Relaxed point defects in F2Ag2Sr2SSe (P4mm)

Each is one defect in a periodic cell, named by the atoms that it adds and removes. Nearby atoms may have rearranged, and its site needn't be the most stable one. Unless it was free, the lattice is the bulk crystal's, which may come from another functional.

O in place of one F atom (Ag16F15OS8Se8Sr16, charge +1), loosely relaxed in r2SCAN:
64
Lattice="-8.2248 -8.2248 0 8.2248 -8.2248 0 0 -8.2248 9.2286" pbc="T T T"
F 2.054 -12.343 0.013
O -6.17 -7.355 1.091
Sr 4.175 -12.325 1.35
Sr -0.193 -16.508 1.429
Sr -4.143 -12.358 1.392
Sr -0.067 -12.325 1.35
Sr -3.922 -8.282 1.432
Sr 0.026 -8.255 1.383
Sr 4.084 -8.256 1.385
Sr 0.03 -4.134 1.391
S 2.054 -14.566 2.418
S -6.171 -10.321 2.747
S -2.096 -14.426 2.766
S 2.054 -10.392 2.753
S -2.034 -10.319 2.766
S 6.141 -10.317 2.764
S -2.024 -6.197 2.762
S 2.052 -6.225 2.764
Ag 2.065 -16.302 4.377
Ag -0.033 -14.34 4.403
Ag 4.162 -14.337 4.42
Ag 0.071 -18.478 4.469
Ag -4.132 -14.413 4.51
Ag -6.164 -12.349 4.504
Ag -2.136 -12.293 4.493
Ag 6.256 -12.288 4.489
Ag -4.18 -10.257 4.469
Ag -0.072 -10.202 4.498
Ag 4.189 -10.197 4.499
Ag -2.065 -8.192 4.542
Ag 2.059 -8.25 4.476
Ag 0.02 -6.186 4.512
Ag -2.04 -16.413 4.554
Ag 2.063 -12.124 4.575
Se 0.027 -16.472 6.299
Se 4.088 -16.476 6.299
Se 0.014 -12.424 6.284
Se 4.097 -12.418 6.294
Se 0.001 -20.603 6.371
Se -4.171 -16.486 6.429
Se -4.112 -12.382 6.371
Se 0.056 -8.263 6.424
Sr 2.056 -10.402 7.739
Sr -2.062 -18.524 7.788
Sr 2.056 -18.539 7.796
Sr 2.058 -14.464 7.806
Sr -2.03 -14.418 7.807
Sr 6.144 -14.418 7.805
Sr -2.05 -10.3 7.787
Sr -6.17 -14.394 7.937
F -0.105 -22.615 9.214
F -2.127 -20.553 9.189
F -4.183 -18.484 9.188
F -0.008 -18.526 9.18
F 4.12 -18.527 9.18
F -1.992 -16.49 9.175
F 2.056 -16.5 9.203
F 6.1 -16.491 9.175
F -4.011 -14.389 9.211
F 0.018 -14.421 9.209
F 4.095 -14.421 9.211
F 2.055 -12.387 9.179
F -1.988 -12.33 9.187
F 0.071 -10.261 9.187

O in place of one F atom (Ag16F15OS8Se8Sr16, atomic moments summing to 0.6 μB), loosely relaxed in r2SCAN:
64
Lattice="-8.2248 -8.2248 0 8.2248 -8.2248 0 0 -8.2248 9.2286" pbc="T T T"
F 2.055 -12.314 0.012
O -6.171 -7.575 0.76
Sr -0.19 -16.488 1.415
Sr -4.136 -12.352 1.399
Sr -0.031 -12.342 1.39
Sr 4.141 -12.344 1.392
Sr -3.927 -8.265 1.418
Sr 0.038 -8.241 1.398
Sr 4.072 -8.241 1.397
Sr 0.021 -4.127 1.397
S 2.052 -14.744 2.206
S -2.09 -14.411 2.789
S -6.172 -10.349 2.757
S -2.026 -10.302 2.775
S 2.054 -10.318 2.777
S 6.132 -10.299 2.774
S -2.029 -6.182 2.787
S 2.052 -6.207 2.77
Ag 2.068 -16.284 4.358
Ag 0 -14.351 4.448
Ag 2.061 -12.435 4.427
Ag 0.057 -18.47 4.463
Ag -2.072 -16.454 4.537
Ag -4.132 -14.409 4.521
Ag 4.125 -14.344 4.454
Ag -6.167 -12.343 4.517
Ag -2.092 -12.314 4.509
Ag 6.22 -12.304 4.506
Ag -4.166 -10.252 4.463
Ag 0.014 -10.285 4.509
Ag 4.099 -10.285 4.509
Ag -2.036 -8.232 4.529
Ag 2.059 -8.243 4.51
Ag 0.017 -6.184 4.521
Se 0.015 -16.466 6.311
Se 4.101 -16.465 6.309
Se -0.004 -20.575 6.374
Se -4.15 -16.46 6.429
Se -4.105 -12.353 6.37
Se 0.002 -12.333 6.362
Se 4.118 -12.33 6.364
Se 0.037 -8.236 6.428
Sr -2.051 -18.514 7.806
Sr 2.057 -18.522 7.8
Sr -2.012 -14.39 7.799
Sr 2.057 -14.418 7.776
Sr 6.125 -14.389 7.798
Sr -2.061 -10.29 7.805
Sr 2.056 -10.344 7.788
Sr -6.168 -14.382 7.929
F -0.134 -22.573 9.194
F -2.105 -20.543 9.222
F -4.153 -18.486 9.209
F 0.005 -18.52 9.206
F 4.108 -18.521 9.207
F -1.974 -16.465 9.182
F 2.055 -16.47 9.19
F 6.081 -16.465 9.18
F 0.027 -14.407 9.214
F 4.084 -14.406 9.213
F -3.982 -14.349 9.194
F 2.055 -12.365 9.195
F -2.012 -12.319 9.219
F 0.039 -10.261 9.207

O in place of one F atom (Ag32F31OS16Se16Sr32, charge -1), relaxed in r2SCAN:
128
Lattice="8.2248 8.2248 -9.2286 8.2248 -8.2248 -9.2286 -8.2248 8.2248 -9.2286" pbc="T T T"
S 10.283 6.126 -24.883
S 6.161 6.154 -24.915
Ag 8.222 6.171 -23.194
Ag 6.171 8.224 -23.221
Se 4.125 4.112 -21.334
Se 8.229 4.102 -21.323
Se 12.331 4.102 -21.322
Se 4.111 8.225 -21.327
Sr 6.172 2.062 -19.861
Sr 10.279 2.054 -19.858
Sr 2.056 6.151 -19.857
Sr 6.172 6.172 -19.865
Sr 2.056 10.298 -19.857
Sr 2.057 1.962 -19.762
F 4.178 2.125 -18.46
F 8.229 2.06 -18.46
F 12.331 2.059 -18.462
F 6.192 4.133 -18.466
F 10.28 4.117 -18.47
F 4.117 6.177 -18.466
F 8.231 6.176 -18.462
F 2.057 8.224 -18.465
F 6.174 8.224 -18.463
F 4.117 10.272 -18.466
F 2.054 4.125 -18.438
F 2.054 12.324 -18.438
Sr 0.104 0 -17.158
Sr 4.007 0 -17.159
Sr 8.202 0 -17.058
Sr 12.356 0 -17.059
Sr -0.009 4.12 -17.054
Sr 4.119 4.121 -17.055
Sr 0 8.225 -17.056
Sr 4.113 8.224 -17.056
Sr -0.009 12.329 -17.055
Sr 8.229 4.115 -17.05
S 6.176 -2.071 -15.688
S 10.281 -2.055 -15.704
S -2.064 2.07 -15.686
S 2.058 2.098 -15.654
S 6.175 2.07 -15.688
S 10.281 2.055 -15.704
S -2.046 6.173 -15.705
S 2.057 6.183 -15.692
S 6.158 6.173 -15.705
S -2.046 10.276 -15.705
S 2.057 10.265 -15.692
S 6.158 10.276 -15.706
Ag 4.122 -2.054 -13.964
Ag 8.224 -2.059 -13.96
Ag 12.338 -2.058 -13.957
Ag 2.062 -0.002 -13.999
Ag 6.163 0 -13.99
Ag 10.282 0 -13.981
Ag -0.003 2.053 -13.965
Ag 4.121 2.053 -13.964
Ag 8.224 2.058 -13.96
Ag 12.338 2.057 -13.957
Ag -2.058 4.112 -13.969
Ag 2.058 4.12 -13.959
Ag 6.171 4.113 -13.968
Ag 10.283 4.11 -13.964
Ag -0.003 6.168 -13.962
Ag 4.118 6.167 -13.961
Ag 8.23 6.161 -13.965
Ag -2.06 8.224 -13.978
Ag 2.058 8.224 -13.975
Ag 6.167 8.224 -13.98
Ag -0.003 10.28 -13.962
Ag 4.118 10.281 -13.961
Ag -2.058 12.335 -13.969
Ag 2.058 12.329 -13.96
Se 8.214 -4.112 -12.106
Se 0.007 0.001 -12.101
Se 4.104 0.001 -12.094
Se 8.226 0 -12.101
Se -4.101 4.112 -12.104
Se 0.005 4.124 -12.095
Se 4.107 4.122 -12.093
Se 8.216 4.114 -12.106
Se -4.083 8.225 -12.137
Se 0.017 8.225 -12.104
Se 4.094 8.224 -12.102
Se 8.194 8.225 -12.139
Sr 6.164 -6.163 -10.635
Sr 2.055 -2.052 -10.637
Sr 6.166 -2.053 -10.638
Sr -2.053 2.052 -10.637
Sr 2.055 2.052 -10.636
Sr 6.167 2.053 -10.638
Sr -2.052 6.162 -10.632
Sr 2.054 6.17 -10.629
Sr 6.164 6.162 -10.635
Sr -6.168 6.263 -10.532
F -2.05 8.225 -9.262
F 6.159 8.224 -9.262
F 8.159 -6.1 -9.232
F 6.146 -4.093 -9.239
F 4.106 -2.048 -9.235
F 8.219 -2.049 -9.236
F 2.055 0 -9.235
F 6.164 0 -9.236
F 0.006 2.048 -9.233
F 4.106 2.048 -9.235
F 8.22 2.049 -9.236
F -2.033 4.091 -9.238
F 2.055 4.108 -9.241
F 6.146 4.092 -9.24
F -4.047 6.099 -9.231
F 8.159 6.1 -9.233
F 0.004 6.165 -9.231
F 4.106 6.166 -9.234
O -6.17 8.225 -9.24
F 2.053 8.225 -9.234
Sr 4.109 -4.11 -7.823
Sr 0.001 0 -7.819
Sr 4.111 0 -7.82
Sr -4.106 4.104 -7.827
Sr 0.004 4.109 -7.821
Sr 4.109 4.11 -7.823
S 2.056 -2.052 -6.478
S 2.056 2.051 -6.478
Ag 4.108 -2.064 -4.737
Ag 2.057 -0.001 -4.727
Ag 0.006 2.062 -4.737
Ag 4.108 2.062 -4.737
Ag -2.054 4.11 -4.74
Ag 2.058 4.112 -4.736
